Relaxed point defects in Ag2HgSiTe4 (I-42m)

Each is one defect in a periodic cell, named by the atoms that it adds and removes. Nearby atoms may have rearranged, and its site needn't be the most stable one. Unless it was free, the lattice is the bulk crystal's, which may come from another functional.

Pt in place of one Ag atom (Ag31Hg16PtSi16Te64, charge -1), relaxed in r2SCAN+rVV10:
128
Lattice="12.555 12.555 0 -12.555 12.555 0 0 12.555 12.5802" pbc="T T T"
Si 3.104 3.153 0.05
Si 3.145 9.419 -0.001
Hg -6.303 12.588 0.015
Si 9.443 15.68 0.041
Hg 6.293 18.818 0.018
Si -3.151 21.957 0.004
Hg 0.108 6.214 0.074
Hg 12.451 12.62 0.068
Te -1.698 7.986 1.509
Te 4.571 7.995 1.542
Te -4.57 10.839 1.519
Te 1.718 10.848 1.533
Te 7.98 10.837 1.531
Te -1.7 14.277 1.535
Te 4.569 14.281 1.543
Te -4.57 17.105 1.538
Te 1.706 17.121 1.529
Te -1.714 20.543 1.548
Te 4.573 20.545 1.527
Te 1.699 23.395 1.514
Te -7.999 14.271 1.568
Te 7.997 17.113 1.558
Te 1.637 4.472 1.686
Te 10.89 14.334 1.676
Ag -3.121 6.314 3.142
Ag 3.156 6.26 3.107
Ag -6.282 9.436 3.147
Ag 0.018 9.404 3.133
Ag -3.119 12.554 3.115
Ag 3.159 12.571 3.14
Ag 9.405 12.574 3.12
Ag -3.149 18.844 3.137
Ag 3.154 18.85 3.128
Ag 3.123 25.104 3.147
Ag -6.28 15.701 3.176
Ag 0.012 15.707 3.163
Ag 6.292 15.691 3.173
Pt 12.526 15.684 3.158
Ag -6.266 21.984 3.159
Ag 0.016 21.983 3.153
Te 11.196 17.354 4.605
Te 1.36 26.589 4.62
Te 1.437 7.674 4.738
Te -1.413 11.116 4.736
Te -1.422 23.691 4.728
Te 4.846 11.119 4.761
Te -4.832 13.953 4.753
Te 1.437 13.972 4.766
Te 7.718 13.977 4.782
Te -7.71 17.398 4.771
Te -1.434 17.399 4.755
Te 4.845 17.401 4.751
Te 1.435 20.241 4.762
Te -4.842 20.254 4.774
Te 7.7 20.254 4.756
Te 4.842 23.675 4.758
Hg 9.47 15.821 6.225
Hg 3.066 28.183 6.223
Hg -3.136 9.422 6.3
Hg 3.111 9.408 6.284
Si -0.005 12.548 6.289
Si 6.274 12.555 6.295
Hg -3.148 15.693 6.307
Hg 3.144 15.708 6.321
Si -6.28 18.827 6.3
Si -0.001 18.822 6.294
Si 6.269 18.833 6.292
Si 12.537 18.8 6.254
Hg -3.115 22.001 6.287
Hg 3.138 21.971 6.334
Si 0.016 25.139 6.251
Si 6.281 25.097 6.292
Te 1.419 11.129 7.84
Te -1.426 13.965 7.84
Te 4.841 13.964 7.848
Te -4.847 17.408 7.848
Te 7.682 17.403 7.83
Te -1.426 20.245 7.833
Te 4.837 20.234 7.843
Te 11.129 20.247 7.808
Te -7.704 20.255 7.835
Te -4.848 23.688 7.837
Te 1.431 23.705 7.823
Te 7.711 23.675 7.835
Te -1.432 26.549 7.776
Te 4.867 26.54 7.806
Te 1.424 29.951 7.803
Te 1.41 17.394 7.851
Ag -0.015 9.421 9.428
Ag -6.255 15.686 9.447
Ag 6.268 15.71 9.443
Ag 9.421 18.838 9.412
Ag -6.277 21.996 9.431
Ag 0.012 21.991 9.41
Ag 6.29 21.966 9.423
Ag -3.119 25.143 9.416
Ag 3.16 25.135 9.425
Ag 0.003 28.245 9.401
Ag 3.125 31.378 9.422
Ag 3.11 12.581 9.469
Ag 0.002 15.684 9.469
Ag -3.124 18.829 9.467
Ag 3.121 18.831 9.471
Ag 9.416 25.107 9.46
Te -4.572 20.542 11.036
Te 7.995 20.523 11.036
Te -7.996 23.392 11.047
Te -1.714 23.394 11.027
Te 4.574 23.389 11.034
Te -4.562 26.818 11.037
Te 1.714 26.818 11.033
Te -1.709 29.659 11.03
Te 4.569 29.662 11.041
Te 1.712 33.087 11.028
Te 1.696 14.258 11.095
Te -1.698 17.115 11.088
Te 4.555 17.11 11.065
Te 1.704 20.562 11.052
Te 10.84 23.372 11.063
Te 8.008 26.815 11.066
Hg 6.269 18.834 12.562
Si -3.138 21.967 12.571
Hg -0.006 25.113 12.569
Hg 6.263 25.121 12.565
Si -3.14 28.248 12.578
Si 3.134 28.248 12.579
Hg -0.019 31.404 12.569
Si 3.128 34.52 12.577

Pt in place of one Ag atom (Ag31Hg16PtSi16Te64, atomic moments summing to 0.7 μB), relaxed in r2SCAN+rVV10:
128
Lattice="12.555 12.555 0 -12.555 12.555 0 0 12.555 12.5802" pbc="T T T"
Si -3.072 3.128 0.042
Si 3.091 3.152 0.026
Hg -6.264 6.268 0.002
Si -3.128 9.398 0.015
Hg -6.282 12.579 0.019
Hg -0.01 12.578 0.002
Hg -0.025 18.85 0.003
Si 3.153 21.965 0.014
Hg 0.055 6.298 0.055
Te 4.569 8 1.526
Te -4.577 10.818 1.54
Te 1.704 10.838 1.531
Te 7.957 10.843 1.516
Te -1.712 14.286 1.544
Te 4.543 14.266 1.547
Te -4.565 17.126 1.529
Te 1.699 17.112 1.527
Te -1.729 20.558 1.542
Te 1.724 23.401 1.535
Te 1.661 4.535 1.65
Te -1.726 7.961 1.576
Te 10.916 14.234 1.642
Te -8.009 14.288 1.552
Te 8.007 17.083 1.558
Te 4.594 20.543 1.553
Pt -0.067 3.192 3.067
Ag 0.025 9.387 3.15
Ag -3.126 12.544 3.105
Ag 3.118 12.557 3.148
Ag -6.239 15.675 3.135
Ag -9.352 18.82 3.142
Ag -3.138 18.84 3.14
Ag 3.145 18.83 3.118
Ag 0.009 21.991 3.145
Ag 9.362 12.549 3.158
Ag 0.005 15.703 3.166
Ag 6.26 15.69 3.162
Ag 9.478 18.739 3.203
Ag -6.275 21.973 3.166
Ag 6.288 21.976 3.222
Ag 3.061 25.2 3.175
Te 1.276 26.673 4.627
Te 1.46 7.669 4.743
Te -1.4 11.129 4.723
Te -4.821 13.96 4.741
Te 11.227 17.275 4.733
Te -7.658 17.382 4.749
Te 1.423 20.239 4.735
Te -1.445 23.676 4.743
Te 4.808 23.728 4.719
Te 4.845 11.128 4.756
Te 1.43 13.983 4.771
Te 7.699 13.994 4.787
Te -1.433 17.403 4.755
Te 4.839 17.405 4.759
Te 7.748 20.22 4.761
Te -4.84 20.25 4.763
Hg -9.485 15.719 6.218
Hg 3.13 9.422 6.282
Hg -3.134 9.476 6.273
Si -6.295 12.576 6.266
Si 0 12.551 6.291
Si 6.261 12.564 6.304
Hg -3.145 15.703 6.291
Hg 3.132 15.721 6.316
Hg 9.379 15.781 6.33
Si -12.545 18.831 6.282
Si -6.263 18.827 6.301
Si -0.005 18.836 6.288
Si 6.258 18.844 6.295
Hg -3.155 21.994 6.31
Hg 3.103 21.994 6.26
Si -0.05 25.161 6.252
Te 1.403 11.102 7.834
Te -1.448 13.957 7.819
Te 4.812 13.962 7.845
Te -4.825 17.41 7.847
Te 1.404 17.407 7.839
Te -7.704 20.248 7.821
Te 11.102 20.245 7.794
Te -1.405 20.28 7.828
Te 4.815 20.275 7.804
Te 7.66 23.681 7.807
Te 1.446 23.766 7.77
Te -1.471 26.54 7.826
Te 4.827 26.572 7.774
Te 1.443 29.98 7.834
Te 7.637 17.421 7.88
Te -4.865 23.696 7.85
Ag -6.238 15.652 9.408
Ag -0.01 15.669 9.418
Ag -3.072 18.824 9.444
Ag 3.13 18.845 9.432
Ag -6.265 21.955 9.444
Ag 0.061 22.035 9.38
Ag 6.272 21.954 9.425
Ag 9.396 25.078 9.418
Ag 3.163 25.155 9.43
Ag 0.009 28.247 9.381
Ag -3.119 31.372 9.434
Ag -0.003 34.472 9.427
Ag -9.372 18.82 9.464
Ag -9.451 25.089 9.459
Ag -3.129 25.105 9.479
Ag -6.324 28.228 9.465
Te -4.536 20.518 11.039
Te 7.991 20.523 11.024
Te 1.717 20.565 11.034
Te 4.571 23.404 11.017
Te 10.835 23.359 11.019
Te 1.704 26.827 11.031
Te 4.604 29.627 11.037
Te -1.689 29.655 11.03
Te 1.696 14.259 11.058
Te -1.654 17.111 11.083
Te 4.536 17.122 11.064
Te -7.977 23.387 11.052
Te -1.69 23.37 11.052
Te -4.565 26.828 11.052
Te 8.045 26.814 11.062
Te 1.733 33.079 11.051
Hg 6.27 18.838 12.567
Si 3.146 21.991 12.57
Si 9.393 21.97 12.57
Hg 12.52 25.1 12.575
Hg 6.253 25.151 12.558
Si 3.131 28.248 12.575
Si -3.134 28.263 12.577
